Relaxed crystal structures

Ta8Ru (I4/mmm), relaxed in r2SCAN:
{"group": "I4/mmm", "cell": {"a": 9.84, "c": 3.243}, "sites": [["Ta", "8h", 0.3369, 0.3369, 0], ["Ta", "8i", 0.3336, 0, 0], ["Ru", "2a", 0, 0, 0]]}

Ta2Cr3Si (P63/mmc), relaxed in PBEsol:
{"group": "P6_3/mmc", "cell": {"a": 4.809, "c": 8.018}, "sites": [["Ta", "4f", "1/3", "2/3", 0.065], ["Cr", "6h", 0.828, 0.656, 0.25], ["Si", "2a", 0, 0, 0]]}
